Relaxed structures: P6/mmm LaGa2(0001) on Pm-3m LaAlO3(110)

5 cells of LaGa2(0001) on 4 of LaAlO3(110), with [1-100] along [001]; the film is strained by +1.8% and −0.3% in the plane and −0.8% along its normal. The learned potential PET-MAD placed the film on the substrate, for up to three pairs of terminations. DFT then relaxed up to 6 Å on each side of the interface, with the rest of the substrate held and the rest of the film rigid, and the same atoms of each slab alone.

The interface (28 Al, 30 Ga, 43 La and 84 O atoms), relaxed in r2SCAN+rVV10:
185
Lattice="-7.5497 0 0 -3.7748 -10.6769 0 0 0 44.8" pbc="T T F"
O -9.436 -6.353 7.189
O -5.662 -6.353 7.189
O -5.662 -1.015 7.189
O -1.887 -1.015 7.189
O -7.549 -8.148 8.089
O -3.774 -8.148 8.089
O -7.549 -2.81 8.089
O -3.774 -2.81 8.089
La -7.549 -5.402 8.153
La -3.774 -5.402 8.153
La -7.549 -0.063 8.153
La -3.774 -0.063 8.153
Al -9.435 -7.852 8.262
Al -5.661 -7.852 8.262
Al -5.661 -2.514 8.262
Al -1.886 -2.514 8.262
O -9.435 -9.399 9.397
O -5.661 -9.399 9.397
O -5.661 -4.06 9.397
O -1.886 -4.06 9.397
O -9.437 -6.782 9.715
O -5.662 -6.782 9.715
O -5.662 -1.443 9.715
O -1.887 -1.443 9.715
Al -9.436 -10.673 10.872
O -7.549 -10.658 10.873
Al -5.661 -10.673 10.872
O -3.775 -10.658 10.873
La -7.551 -8.03 10.899
La -3.777 -8.03 10.899
O -7.549 -5.319 10.873
Al -5.661 -5.335 10.872
O -3.775 -5.319 10.873
Al -1.887 -5.335 10.872
La -7.551 -2.691 10.899
La -3.777 -2.691 10.899
O -9.436 -9.297 12.166
O -5.662 -9.297 12.166
O -5.662 -3.958 12.166
O -1.887 -3.958 12.166
O -9.435 -6.613 12.281
O -5.66 -6.613 12.281
O -5.66 -1.274 12.281
O -1.885 -1.274 12.281
Al -9.437 -8.008 13.549
O -7.55 -8.008 13.549
Al -5.662 -8.008 13.549
O -3.775 -8.008 13.549
La -7.55 -5.338 13.549
La -3.775 -5.338 13.549
O -7.55 -2.669 13.549
Al -5.662 -2.669 13.549
O -3.775 -2.669 13.549
Al -1.887 -2.669 13.549
La -3.775 0 13.549
La 0 0 13.549
O -9.437 -9.342 14.883
O -5.662 -9.342 14.883
O -9.437 -6.673 14.883
O -5.662 -6.673 14.883
O -5.662 -4.004 14.883
O -1.887 -4.004 14.883
O -5.662 -1.335 14.883
O -1.887 -1.335 14.883
La -7.55 -8.008 16.218
La -3.775 -8.008 16.218
O -7.55 -5.338 16.218
Al -5.662 -5.338 16.218
O -3.775 -5.338 16.218
Al -1.887 -5.338 16.218
La -7.55 -2.669 16.218
La -3.775 -2.669 16.218
Al -5.662 0 16.218
O -3.775 0 16.218
Al -1.887 0 16.218
O 0 0 16.218
O -9.437 -9.342 17.553
O -5.662 -9.342 17.553
O -9.437 -6.673 17.553
O -5.662 -6.673 17.553
O -5.662 -4.004 17.553
O -1.887 -4.004 17.553
O -5.662 -1.335 17.553
O -1.887 -1.335 17.553
Al -9.437 -8.008 18.887
O -7.55 -8.008 18.887
Al -5.662 -8.008 18.887
O -3.775 -8.008 18.887
La -7.55 -5.338 18.887
La -3.775 -5.338 18.887
O -7.55 -2.669 18.887
Al -5.662 -2.669 18.887
O -3.775 -2.669 18.887
Al -1.887 -2.669 18.887
La -3.775 0 18.887
La 0 0 18.887
O -9.457 -9.328 20.244
O -5.642 -9.329 20.244
O -5.65 -6.651 20.204
O -9.448 -6.647 20.198
O -5.678 -3.987 20.244
O -1.871 -3.984 20.248
O -5.655 -1.318 20.208
O -1.894 -1.315 20.203
O -7.55 -10.627 21.549
La -7.55 -8.012 21.575
La -3.774 -8.017 21.583
O -7.549 -5.365 21.569
Al -5.657 -5.342 21.554
O -3.774 -5.279 21.571
Al -1.891 -5.344 21.554
La -7.547 -2.657 21.569
La -3.776 -2.693 21.56
O -7.549 -0.035 21.596
Al -5.658 -0.004 21.558
Al -1.891 -0.004 21.555
O -9.481 -6.712 22.836
O -5.616 -6.704 22.844
O -5.581 -1.374 22.849
O -1.969 -1.378 22.84
O -5.638 -9.378 22.949
O -5.726 -4.02 22.948
O -9.463 -9.379 22.95
O -1.818 -4.028 22.957
O -7.55 -7.984 24.141
La -7.552 -5.295 24.128
La -3.771 -10.584 24.233
La -3.779 -5.406 24.235
O -3.769 -2.871 24.248
O -7.548 -2.554 24.246
Al -5.654 -2.608 24.228
Al -1.889 -2.6 24.221
La -3.773 -0.01 24.17
Al -9.399 -7.957 24.266
Al -5.7 -7.959 24.264
O -3.775 -8.044 24.26
O -9.487 -6.592 25.527
O -5.615 -6.616 25.54
O -5.495 -1.344 25.572
O -2.038 -1.337 25.561
La -3.764 -7.797 26.907
La -3.769 -3.099 26.883
La -7.541 -1.824 26.92
La -7.523 -6.004 27.097
La -7.559 -10.108 27.254
Ga -4.995 -10.076 29.075
Ga -8.823 -3.709 29.131
Ga -6.272 -3.711 29.234
Ga -10.073 -10.082 29.254
Ga -8.808 -7.951 29.266
Ga -4.991 -5.803 29.259
Ga -5.034 -1.536 29.321
Ga -6.255 -7.952 29.357
Ga -2.52 -5.814 29.371
Ga -2.491 -1.528 29.397
La -7.531 -5.809 31.445
La -7.536 -1.552 31.436
La -7.544 -10.067 31.488
La -3.763 -7.955 31.471
La -3.772 -3.674 31.474
Ga -10.061 -10.082 33.674
Ga -5.019 -10.083 33.672
Ga -8.794 -7.948 33.672
Ga -6.286 -7.947 33.674
Ga -5.019 -5.812 33.672
Ga -2.511 -5.811 33.674
Ga -8.794 -3.677 33.672
Ga -6.286 -3.676 33.674
Ga -5.019 -1.542 33.672
Ga -2.511 -1.541 33.674
La -7.535 -10.082 35.831
La -3.76 -7.947 35.831
La -7.535 -5.811 35.831
La -3.76 -3.676 35.831
La -7.535 -1.541 35.831
Ga -10.059 -10.091 37.691
Ga -5.019 -10.091 37.691
Ga -8.794 -7.955 37.691
Ga -6.285 -7.955 37.691
Ga -5.019 -5.82 37.691
Ga -2.51 -5.82 37.691
Ga -8.794 -3.684 37.691
Ga -6.285 -3.684 37.691
Ga -5.019 -1.549 37.691
Ga -2.51 -1.549 37.691

The strained slab of P6/mmm LaGa2(0001) alone (30 Ga and 15 La atoms), relaxed in r2SCAN+rVV10:
45
Lattice="-7.5497 0 0 -3.7748 -10.6769 0 0 0 24" pbc="T T F"
La -7.604 -10.078 6.749
La -3.83 -7.943 6.748
La -7.602 -5.807 6.748
La -3.83 -3.672 6.748
La -7.603 -1.536 6.749
Ga -10.116 -10.079 8.657
Ga -6.342 -7.942 8.654
Ga -2.566 -5.808 8.652
Ga -6.341 -3.673 8.653
Ga -2.567 -1.538 8.654
Ga -5.078 -10.075 8.763
Ga -8.853 -7.94 8.768
Ga -5.077 -5.805 8.772
Ga -1.303 -3.67 8.77
Ga -5.078 -1.534 8.767
La -7.586 -10.076 10.992
La -3.811 -7.94 10.992
La -7.586 -5.805 10.992
La -3.811 -3.67 10.992
La -7.586 -1.534 10.991
Ga -10.111 -10.077 13.165
Ga -5.07 -10.078 13.163
Ga -8.845 -7.943 13.163
Ga -6.336 -7.942 13.165
Ga -5.07 -5.807 13.163
Ga -2.561 -5.806 13.165
Ga -8.845 -3.672 13.163
Ga -6.336 -3.671 13.165
Ga -5.07 -1.536 13.163
Ga -2.561 -1.536 13.165
La -7.585 -10.077 15.322
La -3.81 -7.942 15.322
La -7.585 -5.806 15.322
La -3.81 -3.671 15.322
La -7.585 -1.536 15.322
Ga -10.11 -10.085 17.181
Ga -5.07 -10.085 17.181
Ga -8.845 -7.95 17.181
Ga -6.335 -7.95 17.181
Ga -5.07 -5.815 17.181
Ga -2.56 -5.815 17.181
Ga -8.845 -3.679 17.181
Ga -6.335 -3.679 17.181
Ga -5.07 -1.544 17.181
Ga -2.56 -1.544 17.181

The interface (28 Al, 30 Ga, 43 La and 84 O atoms), relaxed in r2SCAN+rVV10:
185
Lattice="-7.5497 0 0 -3.7748 -10.6769 0 0 0 44.8" pbc="T T F"
O -9.436 -6.353 7.041
O -5.662 -6.353 7.041
O -5.662 -1.015 7.041
O -1.887 -1.015 7.041
O -7.549 -8.148 7.941
O -3.774 -8.148 7.941
O -7.549 -2.81 7.941
O -3.774 -2.81 7.941
La -7.549 -5.402 8.005
La -3.774 -5.402 8.005
La -7.549 -0.063 8.005
La -3.774 -0.063 8.005
Al -9.435 -7.852 8.114
Al -5.661 -7.852 8.114
Al -5.661 -2.514 8.114
Al -1.886 -2.514 8.114
O -9.435 -9.399 9.249
O -5.661 -9.399 9.249
O -5.661 -4.06 9.249
O -1.886 -4.06 9.249
O -9.437 -6.782 9.567
O -5.662 -6.782 9.567
O -5.662 -1.443 9.567
O -1.887 -1.443 9.567
Al -9.436 -10.673 10.725
O -7.549 -10.658 10.725
Al -5.661 -10.673 10.725
O -3.775 -10.658 10.725
O -7.549 -5.319 10.725
Al -5.661 -5.335 10.725
O -3.775 -5.319 10.725
Al -1.887 -5.335 10.725
La -7.551 -8.03 10.751
La -3.777 -8.03 10.751
La -7.551 -2.691 10.751
La -3.777 -2.691 10.751
O -9.436 -9.297 12.018
O -5.662 -9.297 12.018
O -5.662 -3.958 12.018
O -1.887 -3.958 12.018
O -9.435 -6.613 12.133
O -5.66 -6.613 12.133
O -5.66 -1.274 12.133
O -1.885 -1.274 12.133
Al -9.437 -8.008 13.401
O -7.55 -8.008 13.401
Al -5.662 -8.008 13.401
O -3.775 -8.008 13.401
La -7.55 -5.338 13.401
La -3.775 -5.338 13.401
O -7.55 -2.669 13.401
Al -5.662 -2.669 13.401
O -3.775 -2.669 13.401
Al -1.887 -2.669 13.401
La -3.775 0 13.401
La 0 0 13.401
O -9.437 -9.342 14.735
O -5.662 -9.342 14.735
O -9.437 -6.673 14.735
O -5.662 -6.673 14.735
O -5.662 -4.004 14.735
O -1.887 -4.004 14.735
O -5.662 -1.335 14.735
O -1.887 -1.335 14.735
La -7.55 -8.008 16.07
La -3.775 -8.008 16.07
O -7.55 -5.338 16.07
Al -5.662 -5.338 16.07
O -3.775 -5.338 16.07
Al -1.887 -5.338 16.07
La -7.55 -2.669 16.07
La -3.775 -2.669 16.07
Al -5.662 0 16.07
O -3.775 0 16.07
Al -1.887 0 16.07
O 0 0 16.07
O -9.437 -9.342 17.405
O -5.662 -9.342 17.405
O -9.437 -6.673 17.405
O -5.662 -6.673 17.405
O -5.662 -4.004 17.405
O -1.887 -4.004 17.405
O -5.662 -1.335 17.405
O -1.887 -1.335 17.405
Al -9.437 -8.008 18.739
O -7.55 -8.008 18.739
Al -5.662 -8.008 18.739
O -3.775 -8.008 18.739
La -7.55 -5.338 18.739
La -3.775 -5.338 18.739
O -7.55 -2.669 18.739
Al -5.662 -2.669 18.739
O -3.775 -2.669 18.739
Al -1.887 -2.669 18.739
La -3.775 0 18.739
La 0 0 18.739
O -9.458 -6.619 20.017
O -5.641 -6.619 20.016
O -5.661 -1.276 20.018
O -1.889 -1.276 20.018
O -9.447 -9.292 20.142
O -5.653 -9.292 20.142
O -5.666 -3.955 20.138
O -1.883 -3.956 20.137
O -7.55 -10.639 21.406
La -7.55 -8.004 21.404
La -3.775 -8.022 21.387
O -7.55 -5.363 21.384
Al -9.426 -5.349 21.425
Al -5.673 -5.349 21.425
O -3.775 -5.287 21.445
La -7.55 -2.702 21.43
La -3.775 -2.677 21.394
Al -5.661 -0.015 21.421
Al -1.889 -0.015 21.421
O -3.775 -10.669 21.451
O -9.463 -6.795 22.594
O -5.636 -6.796 22.592
O -5.619 -1.44 22.613
O -1.93 -1.44 22.614
O -9.421 -9.465 22.93
O -5.678 -9.465 22.93
O -5.724 -4.126 22.912
O -1.825 -4.125 22.911
Al -9.464 -7.923 23.991
Al -5.635 -7.922 23.99
O -3.775 -2.803 24.014
O -7.549 -2.632 23.985
Al -5.667 -2.608 24.038
Al -1.882 -2.609 24.04
O -3.775 -8.196 24.065
O -7.549 -8.086 24.088
La -3.774 -5.292 24.106
La -7.55 -0.071 24.139
La -3.775 -0.024 24.086
La -7.55 -5.35 24.284
O -9.516 -6.535 25.156
O -5.584 -6.532 25.152
O -5.588 -1.141 25.161
O -1.962 -1.141 25.161
Ga -5.134 -6.094 27.007
Ga -2.42 -6.094 27.009
Ga -8.806 -3.889 27.001
Ga -6.297 -3.892 27.008
Ga -5.115 -1.722 26.98
Ga -2.438 -1.722 26.981
Ga -8.776 -8.237 27.531
Ga -6.329 -8.239 27.53
Ga -10.105 -10.273 27.562
Ga -4.997 -10.271 27.561
La -3.776 -3.918 28.985
La -7.551 -10.475 29.193
La -3.779 -8.027 29.212
La -7.552 -5.934 29.159
La -7.55 -1.875 29.179
Ga -10.073 -10.314 31.412
Ga -5.032 -10.315 31.41
Ga -8.806 -8.18 31.41
Ga -6.298 -8.179 31.412
Ga -5.032 -6.044 31.41
Ga -2.523 -6.044 31.412
Ga -8.806 -3.909 31.41
Ga -6.298 -3.908 31.412
Ga -5.032 -1.774 31.41
Ga -2.523 -1.773 31.412
La -7.546 -10.314 33.534
La -3.771 -8.179 33.534
La -7.546 -6.043 33.534
La -3.771 -3.908 33.534
La -7.546 -1.773 33.534
Ga -5.031 -10.319 35.845
Ga -8.806 -8.183 35.845
Ga -5.031 -6.048 35.845
Ga -8.806 -3.912 35.845
Ga -5.031 -1.777 35.845
Ga -10.072 -10.319 35.85
Ga -6.298 -8.183 35.85
Ga -2.523 -6.048 35.85
Ga -6.298 -3.913 35.85
Ga -2.523 -1.777 35.85
La -7.554 -10.314 37.745
La -3.779 -8.178 37.745
La -7.554 -6.043 37.745
La -3.779 -3.908 37.745
La -7.554 -1.772 37.745

The strained slab of P6/mmm LaGa2(0001) alone (30 Ga and 15 La atoms), relaxed in r2SCAN+rVV10:
45
Lattice="-7.5497 0 0 -3.7748 -10.6769 0 0 0 24" pbc="T T F"
Ga -10.067 -10.334 6.679
Ga -5.042 -10.335 6.679
Ga -8.817 -8.199 6.679
Ga -6.292 -8.198 6.679
Ga -5.042 -6.064 6.679
Ga -2.517 -6.063 6.679
Ga -8.817 -3.929 6.679
Ga -6.292 -3.927 6.679
Ga -5.042 -1.793 6.679
Ga -2.517 -1.792 6.679
La -7.554 -10.334 8.57
La -3.779 -8.198 8.57
La -7.554 -6.063 8.57
La -3.779 -3.928 8.571
La -7.554 -1.792 8.57
Ga -10.076 -10.334 10.861
Ga -5.035 -10.334 10.859
Ga -8.81 -8.199 10.859
Ga -6.301 -8.198 10.861
Ga -5.035 -6.064 10.859
Ga -2.526 -6.063 10.861
Ga -8.81 -3.928 10.859
Ga -6.301 -3.927 10.861
Ga -5.035 -1.793 10.859
Ga -2.526 -1.792 10.861
La -7.549 -10.333 12.983
La -3.774 -8.198 12.983
La -7.549 -6.062 12.983
La -3.774 -3.927 12.983
La -7.549 -1.792 12.983
Ga -10.076 -10.338 15.3
Ga -5.035 -10.338 15.294
Ga -8.809 -8.202 15.294
Ga -6.301 -8.203 15.3
Ga -5.035 -6.067 15.294
Ga -2.526 -6.067 15.3
Ga -8.809 -3.932 15.294
Ga -6.301 -3.932 15.3
Ga -5.035 -1.796 15.294
Ga -2.526 -1.796 15.3
La -7.557 -10.333 17.194
La -3.782 -8.197 17.194
La -7.557 -6.062 17.194
La -3.782 -3.927 17.194
La -7.557 -1.791 17.194
